Relaxed point defects in Ba3Mo2O9 (R-3c)

Each is one defect in a periodic cell, named by the atoms that it adds and removes. Nearby atoms may have rearranged, and its site needn't be the most stable one. Unless it was free, the lattice is the bulk crystal's, which may come from another functional.

Zr in place of one Mo atom (Ba12Mo7O36Zr), loosely relaxed in r2SCAN:
56
Lattice="-5.0657 -8.774 0 -10.1313 0 0 0 -5.8493 -9.2916" pbc="T T T"
Mo -5.057 -8.919 -8.975
O -10.799 -13.055 -8.162
O -8.66 -11.679 -8.223
O -10.931 -10.516 -8.201
O -5.856 -10.352 -8.23
Ba -8.429 -8.923 -8.229
O -3.449 -8.905 -8.195
O -10.917 -7.599 -8.155
O -5.847 -7.522 -8.187
Ba -3.479 -5.911 -8.202
O -8.197 -5.808 -8.16
Ba -13.4 -11.788 -8.111
O -6.401 -13.42 -7.389
Zr -9.953 -6.096 -7.409
Mo -10.088 -11.735 -6.715
O -1.592 -5.514 -6.164
O -9.28 -10.299 -5.975
O -11.711 -11.694 -5.933
Ba -11.76 -8.799 -5.924
Ba -6.735 -5.851 -5.886
O -4.239 -4.339 -5.907
O -9.339 -7.148 -5.784
O -9.287 -4.551 -5.771
Ba -6.758 -11.531 -5.657
O -6.625 -8.695 -5.656
O -4.163 -7.318 -5.696
O -4.235 -10.134 -5.618
Mo -4.996 -8.68 -4.888
Mo -9.998 -5.666 -4.407
O -11.139 -6.999 -3.954
O -10.887 -4.324 -3.61
Ba -8.424 -8.7 -3.508
O -8.507 -5.869 -3.472
O -10.925 -10.215 -3.387
O -5.847 -9.984 -3.41
O -13.729 -8.714 -3.392
O -5.791 -7.417 -3.431
Ba -3.369 -5.849 -3.389
O -5.891 -4.251 -3.409
O -3.439 -2.877 -3.417
Ba -8.421 -2.782 -3.435
Mo -5.05 -2.86 -2.638
Mo -5.123 -8.758 -1.95
Ba -6.764 -5.776 -1.269
O -6.741 -8.747 -1.165
O -9.367 -7.299 -1.159
O -4.329 -4.239 -1.196
O -6.573 -2.962 -1.155
O -9.332 -1.371 -1.207
Ba -11.82 -8.852 -1.06
O -4.384 -7.334 -1.117
O -11.788 -5.914 -1.117
O -9.353 -4.466 -1.149
Ba -1.718 -2.925 -1.098
O -4.332 -1.69 -1.135
Mo -10.146 -5.884 -0.373

Zr in place of one Mo atom (Ba12Mo7O36Zr, charge -1, atomic moments summing to 0.8 μB), loosely relaxed in r2SCAN:
56
Lattice="-5.0657 -8.774 0 -10.1313 0 0 0 -5.8493 -9.2916" pbc="T T T"
Mo -5.051 -8.783 -8.979
Ba -13.48 -11.787 -8.187
O -5.933 -10.129 -8.212
O -3.446 -8.859 -8.199
Ba -8.484 -8.739 -8.178
O -5.788 -7.341 -8.216
Ba -3.376 -5.796 -8.156
O -10.827 -12.987 -8.135
O -5.967 -13.013 -8.099
O -8.653 -11.639 -8.121
O -10.907 -10.45 -8.141
O -11.029 -7.475 -8.098
O -8.32 -5.857 -8.141
Zr -10.156 -5.858 -7.406
Mo -10.135 -11.661 -6.664
O -11.76 -11.691 -5.903
Ba -6.761 -11.732 -5.881
O -9.351 -10.232 -5.898
Ba -11.838 -8.733 -5.872
Ba -6.777 -5.851 -5.905
O -4.244 -4.302 -5.907
O -6.705 -8.786 -5.751
O -4.253 -7.398 -5.758
O -4.287 -10.236 -5.735
O -9.274 -7.066 -5.733
O -1.476 -5.852 -5.687
O -9.269 -4.638 -5.741
Mo -5.083 -8.8 -4.991
Mo -10.186 -5.849 -4.261
O -5.821 -10.056 -3.509
O -13.713 -8.789 -3.531
Ba -8.392 -8.754 -3.461
O -5.807 -7.498 -3.527
O -10.926 -7.295 -3.51
Ba -3.437 -5.885 -3.517
O -8.546 -5.849 -3.51
O -10.919 -4.392 -3.525
Ba -8.445 -2.909 -3.467
O -10.939 -10.293 -3.402
O -5.869 -4.33 -3.405
O -3.438 -2.922 -3.412
Mo -5.058 -2.921 -2.642
Mo -5.058 -8.774 -2.054
O -6.672 -8.769 -1.269
O -4.241 -7.361 -1.31
O -9.31 -1.41 -1.3
O -4.33 -4.221 -1.169
O -6.55 -2.905 -1.17
O -4.29 -1.645 -1.166
Ba -11.816 -8.817 -1.094
O -9.296 -7.255 -1.056
O -11.746 -5.856 -1.096
Ba -6.724 -5.819 -1.093
O -9.316 -4.432 -1.068
Ba -1.719 -2.907 -1.096
Mo -10.128 -5.845 -0.312

Zr in place of one Mo atom (Ba24Mo15O72Zr, charge -2), loosely relaxed in r2SCAN:
112
Lattice="0 11.6987 4.6458 10.1313 -5.8493 4.6458 10.1313 5.8493 -4.6458" pbc="T T T"
Zr 10.136 5.848 -2.744
Ba 8.497 3.016 -1.244
Ba 13.4 5.848 -1.246
Ba 8.498 8.682 -1.244
O 5.88 1.506 -1.109
O 16.011 1.521 -1.097
O 3.446 2.922 -1.097
O 13.578 2.919 -1.128
O 5.873 4.331 -1.129
O 16.02 4.337 -1.108
O 10.903 4.514 -1.108
O 8.593 5.848 -1.11
O 10.903 7.183 -1.106
O 10.949 10.297 -1.129
O 8.499 11.704 -1.109
O 10.942 13.103 -1.097
Mo 5.081 2.923 -0.348
Mo 15.194 2.936 -0.348
Mo 10.125 11.687 -0.348
Mo 10.136 5.849 0.264
O 1.836 0.007 1.137
Ba 6.75 0.034 1.128
Ba 16.928 0.048 1.132
O 4.374 1.65 1.137
O 14.442 1.649 1.125
O 19.343 1.582 1.138
Ba 1.709 2.861 1.131
O 6.572 2.943 1.121
Ba 11.847 2.957 1.088
O 16.65 2.96 1.137
O 4.341 4.217 1.124
O 14.431 4.218 1.121
O 9.324 4.441 1.086
Ba 6.773 5.811 1.088
Ba 16.863 5.826 1.128
O 11.758 5.852 1.089
O 9.316 7.252 1.087
Ba 11.781 8.78 1.089
O 9.397 10.386 1.121
Ba 6.79 11.688 1.127
O 11.616 11.682 1.124
O 9.377 12.937 1.137
Ba 11.759 14.639 1.132
O 9.224 15.958 1.137
O 9.333 -1.423 1.226
O 11.764 -0.015 1.215
O 9.321 1.386 1.201
O 4.24 7.369 1.216
O 14.404 7.376 1.201
O 6.675 8.783 1.201
O 16.831 8.791 1.225
O 4.236 10.178 1.227
O 14.395 10.192 1.216
Mo 10.137 -0.009 1.979
Mo 5.059 8.774 1.98
Mo 15.204 8.78 1.979
Mo 5.081 2.934 2.6
Mo 15.183 2.932 2.6
Mo 10.133 11.681 2.6
O 8.655 0.019 3.45
Ba 13.466 -0.003 3.447
O 10.887 1.297 3.438
O 5.912 1.535 3.365
O 15.987 1.522 3.365
O 3.458 2.943 3.365
Ba 8.482 2.893 3.408
O 13.555 2.935 3.363
O 5.898 4.343 3.362
O 15.979 4.351 3.365
Ba 3.399 5.888 3.446
Ba 13.517 5.897 3.41
O 5.814 7.471 3.438
Ba 8.398 8.756 3.409
O 13.697 8.777 3.438
O 10.946 10.27 3.362
O 8.507 11.661 3.366
Ba 13.535 11.66 3.447
O 10.954 13.082 3.365
O 10.88 -1.277 3.471
O 10.946 4.433 3.517
O 8.501 5.852 3.517
O 10.952 7.261 3.516
O 15.919 7.483 3.45
O 3.588 8.764 3.471
O 5.823 10.043 3.451
O 15.93 10.057 3.47
Ba 8.488 -2.911 3.559
Ba 18.541 8.805 3.56
Ba 3.368 11.652 3.56
Mo 10.133 5.849 4.263
Mo 10.147 0.034 4.931
Mo 5.09 8.744 4.931
Mo 15.161 8.769 4.931
O 9.294 -1.326 5.713
O 11.771 0.029 5.695
O 9.345 1.459 5.673
O 9.388 4.567 5.731
O 11.617 5.845 5.73
O 9.395 7.136 5.73
O 4.274 7.34 5.695
O 14.329 7.363 5.674
O 6.724 8.726 5.674
O 16.766 8.709 5.713
O 4.339 10.163 5.714
O 14.353 10.178 5.696
Ba 11.799 2.983 5.757
Ba 6.818 5.839 5.757
Ba 11.783 8.725 5.757
Mo 10.133 5.849 7.201
O 10.949 4.441 7.955
O 8.506 5.847 7.957
O 10.944 7.259 7.955
